Relaxed structures: P-31m Li2ZrF6(10-11) on P63/mmc MoTe2(0001)

3 cells of Li2ZrF6(10-11) on 8 of MoTe2(0001), with [1-10-1] along [5-4-10]; the film is strained by −2.0% and −3.6% in the plane and +1.9% along its normal. The learned potential PET-MAD placed the film on the substrate, for up to three pairs of terminations. DFT then relaxed up to 6 Å on each side of the interface, with the rest of the substrate held and the rest of the film rigid, and the same atoms of each slab alone.

The interface (108 F, 36 Li, 32 Mo, 64 Te and 18 Zr atoms), relaxed in r2SCAN+rVV10:
258
Lattice="-1.7729 9.2123 0 -8.8645 -3.0708 0 0 0 60.48" pbc="T T F"
Te -7.097 -2.047 6.728
Te -8.87 1.024 6.728
Te -5.324 1.024 6.728
Te -1.778 1.024 6.728
Te -7.097 4.094 6.728
Te -3.551 4.094 6.728
Te -5.324 7.165 6.728
Te -1.778 7.165 6.728
Mo -8.871 -1.023 8.517
Mo -5.326 -1.023 8.517
Mo -7.099 2.048 8.517
Mo -3.553 2.048 8.517
Mo -8.871 5.119 8.517
Mo -5.326 5.119 8.517
Mo -1.78 5.119 8.517
Mo -3.553 8.19 8.517
Te -7.098 -2.047 10.311
Te -8.87 1.024 10.311
Te -5.325 1.024 10.311
Te -1.779 1.024 10.311
Te -7.098 4.094 10.311
Te -3.552 4.094 10.311
Te -5.325 7.165 10.311
Te -1.779 7.165 10.311
Te -8.865 -1.024 13.789
Te -5.319 -1.024 13.789
Te -7.092 2.047 13.789
Te -3.546 2.047 13.789
Te -8.865 5.118 13.789
Te -5.319 5.118 13.789
Te -1.773 5.118 13.789
Te -3.546 8.189 13.789
Mo -7.092 -2.047 15.584
Mo -8.865 1.024 15.584
Mo -5.319 1.024 15.584
Mo -1.773 1.024 15.584
Mo -7.092 4.094 15.584
Mo -3.546 4.094 15.584
Mo -5.319 7.165 15.584
Mo -1.773 7.165 15.584
Te -8.865 -1.024 17.38
Te -5.319 -1.024 17.38
Te -7.092 2.047 17.38
Te -3.546 2.047 17.38
Te -8.865 5.118 17.38
Te -5.319 5.118 17.38
Te -1.773 5.118 17.38
Te -3.546 8.189 17.38
Te -7.092 -2.047 20.909
Te -8.865 1.024 20.909
Te -5.319 1.024 20.909
Te -1.773 1.024 20.909
Te -7.092 4.094 20.909
Te -3.546 4.094 20.909
Te -5.319 7.165 20.909
Te -1.773 7.165 20.909
Mo -8.865 -1.024 22.704
Mo -5.319 -1.024 22.704
Mo -7.092 2.047 22.704
Mo -3.546 2.047 22.704
Mo -8.865 5.118 22.704
Mo -5.319 5.118 22.704
Mo -1.773 5.118 22.704
Mo -3.546 8.189 22.704
Te -7.092 -2.047 24.499
Te -8.865 1.024 24.499
Te -5.319 1.024 24.499
Te -1.773 1.024 24.499
Te -7.092 4.094 24.499
Te -3.546 4.094 24.499
Te -5.319 7.165 24.499
Te -1.773 7.165 24.499
Te -8.819 -1.105 27.986
Te -5.269 -1.117 27.972
Te -7.045 1.966 27.969
Te -3.482 1.958 27.965
Te -8.819 5.037 27.981
Te -5.271 5.039 27.972
Te -1.714 5.042 27.974
Te -3.499 8.109 27.989
Mo -5.262 0.94 29.747
Mo -3.491 4.007 29.75
Mo -7.045 -2.127 29.772
Mo -8.812 0.944 29.776
Mo -1.724 0.943 29.787
Mo -7.04 4.01 29.767
Mo -5.272 7.08 29.779
Mo -1.726 7.083 29.776
Te -7.013 1.955 31.546
Te -5.25 5.015 31.546
Te -8.807 -1.101 31.574
Te -5.274 -1.094 31.557
Te -3.509 1.971 31.554
Te -8.812 5.035 31.564
Te -1.733 5.03 31.558
Te -3.498 8.1 31.575
F -1.823 1.081 34.228
F -8.593 2.24 34.211
F -6.192 6.337 34.232
F -4.307 -0.258 35.041
F -1.972 3.75 35.079
F -8.491 4.818 35.119
Li -6.05 -0.336 35.535
Li -3.721 3.774 35.542
F -7.945 -0.112 35.597
F -5.608 3.975 35.602
Li -10.24 4.765 35.561
F -3.257 8.035 35.66
Zr -2.653 0.486 35.853
Zr -9.194 1.481 35.864
Zr -6.83 5.589 35.878
F -3.896 2.08 36.147
F -6.263 -2.006 36.201
F -1.563 6.147 36.188
Li -8.089 -1.737 36.655
Li -5.724 2.346 36.652
Li -3.377 6.434 36.686
F -1.121 1.508 36.785
F -7.628 2.492 36.754
F -5.273 6.584 36.786
F -5.849 0.531 37.276
F -3.506 4.616 37.274
F -10.015 5.655 37.277
F -3.076 -0.099 37.794
F -9.601 0.936 37.819
F -7.245 5.02 37.824
F -7.83 -1.047 38.37
F -5.467 3.041 38.364
F -3.103 7.126 38.39
Li -0.88 2.266 38.592
Li -7.385 3.279 38.576
Li -5.018 7.382 38.584
F -5.107 -1.663 38.909
F -2.749 2.428 38.904
F -9.248 3.455 38.905
Zr -6.273 -0.058 39.184
Zr -3.913 4.035 39.186
Zr -10.411 5.061 39.186
F -0.947 0.522 39.42
F -7.448 1.544 39.414
F -5.087 5.635 39.419
Li -2.835 0.655 39.654
Li -9.338 1.682 39.66
Li -6.975 5.773 39.661
F -4.709 0.907 39.982
F -2.348 4.995 39.987
F -8.848 6.026 39.986
F -9.412 -0.074 40.487
F -7.048 4.02 40.487
F -4.684 8.115 40.487
F -6.718 -0.683 41.045
F -4.354 3.411 41.045
F -1.99 7.505 41.045
F -2.567 1.408 41.531
F -9.068 2.431 41.531
F -6.704 6.526 41.531
Li -4.444 1.637 41.826
Li -2.08 5.731 41.826
Li -8.581 6.755 41.826
F -8.691 -2.29 42.11
F -6.327 1.804 42.11
F -3.963 5.899 42.11
Zr -1.012 2.377 42.359
Zr -7.512 3.401 42.359
Zr -5.148 7.495 42.359
F -4.564 -0.123 42.61
F -2.2 3.972 42.61
F -8.7 4.995 42.61
Li -6.445 0.043 42.891
Li -4.081 4.138 42.891
Li -1.717 8.232 42.891
F -8.319 0.267 43.191
F -5.955 4.361 43.191
F -3.591 8.455 43.191
F -6.535 -1.735 43.671
F -4.171 2.36 43.671
F -1.807 6.454 43.671
F -1.477 1.75 44.229
F -7.978 2.774 44.229
F -5.614 6.868 44.229
F -6.191 0.771 44.715
F -3.827 4.865 44.715
F -10.328 5.889 44.715
Li -1.568 -0.024 45.01
Li -8.068 0.999 45.01
Li -5.705 5.094 45.01
F -3.45 0.144 45.294
F -1.087 4.238 45.294
F -7.587 5.262 45.294
Zr -7 -2.354 45.543
Zr -4.636 1.74 45.543
Zr -2.272 5.835 45.543
F -8.188 -0.76 45.794
F -5.824 3.334 45.794
F -3.46 7.429 45.794
Li -1.204 2.477 46.075
Li -7.705 3.5 46.075
Li -5.341 7.595 46.075
F -5.442 -1.394 46.375
F -3.078 2.7 46.375
F -9.579 3.724 46.375
F -1.294 0.699 46.855
F -7.795 1.722 46.855
F -5.431 5.817 46.855
F -5.101 1.113 47.413
F -2.738 5.207 47.413
F -9.238 6.231 47.413
F -3.301 -0.89 47.919
F -0.937 3.205 47.919
F -7.438 4.228 47.919
Li -5.172 -0.635 48.267
Li -2.808 3.459 48.267
Li -9.309 4.482 48.267
F -7.061 -0.51 48.502
F -4.697 3.584 48.502
F -2.333 7.679 48.502
Zr -1.732 0.073 48.709
Zr -8.232 1.097 48.709
Zr -5.868 5.191 48.709
F -2.897 1.675 49.007
F -9.398 2.699 49.007
F -7.034 6.793 49.007
Li -7.12 -2.257 49.357
Li -4.756 1.837 49.357
Li -2.392 5.932 49.357
F -9.042 -2.014 49.534
F -6.678 2.08 49.534
F -4.314 6.174 49.534
F -4.924 0.116 50.138
F -2.56 4.21 50.138
F -9.061 5.234 50.138
F -2.152 -0.527 50.613
F -8.652 0.496 50.613
F -6.289 4.591 50.613
F -6.888 -1.456 51.176
Li -8.787 -1.317 51.239
F -4.524 2.639 51.176
Li -6.423 2.777 51.239
F -2.16 6.733 51.176
Li -4.059 6.871 51.239
F -1.739 2.055 51.746
F -8.24 3.078 51.746
F -5.876 7.173 51.746
Zr -5.341 -0.449 52.101
Zr -2.977 3.646 52.101
Zr -9.478 4.669 52.101
F -0.07 0.151 52.291
Li -1.96 0.354 52.284
F -6.571 1.174 52.291
Li -8.46 1.377 52.284
F -4.207 5.268 52.291
Li -6.096 5.471 52.284
F -3.661 0.312 52.853
F -1.297 4.407 52.853
F -7.798 5.43 52.853
F -6.02 -1.098 53.768
F -3.656 2.997 53.768
F -10.157 4.02 53.768

The strained slab of P-31m Li2ZrF6(10-11) alone (108 F, 36 Li and 18 Zr atoms), relaxed in r2SCAN+rVV10:
162
Lattice="-1.7729 9.2123 0 -8.8645 -3.0708 0 0 0 33.6" pbc="T T F"
F -1.966 1.084 6.994
F -8.469 2.107 6.993
F -6.104 6.202 6.994
F -4.314 -0.334 7.915
F -1.95 3.76 7.915
F -8.451 4.784 7.915
Li -6.036 -0.353 8.446
Li -3.673 3.742 8.447
Li -10.173 4.765 8.447
F -7.921 -0.153 8.471
F -5.557 3.941 8.471
F -3.193 8.036 8.471
Zr -2.644 0.448 8.663
Zr -9.145 1.471 8.663
Zr -6.781 5.566 8.663
F -6.24 -2.053 9.006
F -3.876 2.041 9.007
F -1.512 6.136 9.007
Li -8.062 -1.764 9.512
Li -5.697 2.331 9.511
Li -3.333 6.425 9.511
F -1.098 1.458 9.582
F -7.599 2.482 9.582
F -5.235 6.576 9.582
F -5.837 0.518 10.134
F -3.473 4.612 10.134
F -9.974 5.636 10.134
F -3.061 -0.118 10.624
F -9.562 0.906 10.625
F -7.198 5 10.625
F -7.808 -1.072 11.22
F -5.444 3.023 11.22
F -3.08 7.117 11.22
Li -0.868 2.248 11.399
Li -7.368 3.272 11.399
Li -5.005 7.365 11.396
F -5.092 -1.678 11.746
F -2.728 2.416 11.747
F -9.229 3.44 11.746
Zr -6.258 -0.075 12.039
Zr -3.894 4.02 12.039
Zr -10.395 5.043 12.039
F -0.93 0.506 12.253
F -7.431 1.53 12.253
F -5.067 5.624 12.253
Li -2.819 0.633 12.487
Li -9.32 1.657 12.485
Li -6.956 5.752 12.487
F -4.689 0.886 12.833
F -2.326 4.981 12.833
F -8.826 6.004 12.833
F -9.392 -0.095 13.336
F -7.028 4 13.336
F -4.664 8.094 13.336
F -6.698 -0.704 13.894
F -4.335 3.39 13.894
F -1.971 7.485 13.894
F -2.547 1.387 14.38
F -9.048 2.411 14.38
F -6.684 6.505 14.38
Li -4.425 1.616 14.675
Li -2.061 5.71 14.675
Li -8.562 6.734 14.675
F -8.671 -2.311 14.959
F -6.307 1.784 14.959
F -3.943 5.878 14.959
Zr -0.992 2.357 15.208
Zr -7.493 3.38 15.208
Zr -5.129 7.475 15.208
F -4.544 -0.143 15.459
F -2.18 3.951 15.459
F -8.681 4.974 15.459
Li -6.425 0.022 15.741
Li -4.061 4.117 15.741
Li -1.697 8.211 15.741
F -8.299 0.246 16.04
F -5.935 4.34 16.04
F -3.571 8.435 16.04
F -6.515 -1.755 16.52
F -4.151 2.339 16.52
F -1.787 6.433 16.52
F -1.458 1.729 17.078
F -7.958 2.753 17.078
F -5.595 6.847 17.078
F -6.171 0.75 17.564
F -3.808 4.844 17.564
F -10.308 5.868 17.564
Li -1.548 -0.045 17.86
Li -8.049 0.979 17.86
Li -5.685 5.073 17.86
F -3.431 0.123 18.143
F -1.067 4.217 18.143
F -7.567 5.241 18.143
Zr -6.98 -2.375 18.393
Zr -4.616 1.719 18.393
Zr -2.252 5.814 18.393
F -8.168 -0.781 18.643
F -5.804 3.314 18.643
F -3.44 7.408 18.643
Li -1.185 2.456 18.925
Li -7.685 3.48 18.925
Li -5.321 7.574 18.925
F -5.422 -1.415 19.225
F -3.058 2.679 19.225
F -9.559 3.703 19.225
F -1.275 0.678 19.704
F -7.775 1.702 19.704
F -5.412 5.796 19.704
F -5.082 1.092 20.262
F -2.718 5.187 20.262
F -9.219 6.21 20.262
F -3.282 -0.91 20.768
F -0.918 3.184 20.768
F -7.418 4.208 20.768
Li -5.153 -0.656 21.116
Li -2.789 3.438 21.116
Li -9.289 4.462 21.116
F -7.041 -0.531 21.351
F -4.678 3.563 21.351
F -2.314 7.658 21.351
Zr -1.712 0.052 21.559
Zr -8.213 1.076 21.559
Zr -5.849 5.17 21.559
F -2.878 1.655 21.856
F -9.379 2.678 21.856
F -7.015 6.773 21.856
Li -7.1 -2.278 22.206
Li -4.736 1.817 22.206
Li -2.372 5.911 22.206
F -9.023 -2.035 22.383
F -6.659 2.059 22.383
F -4.295 6.154 22.383
F -4.904 0.095 22.988
F -2.541 4.189 22.988
F -9.041 5.213 22.988
F -2.132 -0.548 23.462
F -8.633 0.476 23.462
F -6.269 4.57 23.462
F -6.869 -1.476 24.025
F -4.505 2.618 24.025
F -2.141 6.712 24.025
Li -8.768 -1.338 24.089
Li -6.404 2.756 24.089
Li -4.04 6.851 24.089
F -1.72 2.034 24.595
F -8.22 3.058 24.595
F -5.856 7.152 24.595
Zr -5.322 -0.47 24.95
Zr -2.958 3.625 24.95
Zr -9.459 4.648 24.95
F -0.05 0.13 25.14
Li -1.94 0.333 25.133
F -6.551 1.153 25.14
Li -8.441 1.356 25.133
F -4.187 5.248 25.14
Li -6.077 5.451 25.133
F -3.641 0.291 25.702
F -1.278 4.386 25.702
F -7.778 5.409 25.702
F -6.001 -1.119 26.617
F -3.637 2.976 26.617
F -10.138 3.999 26.617
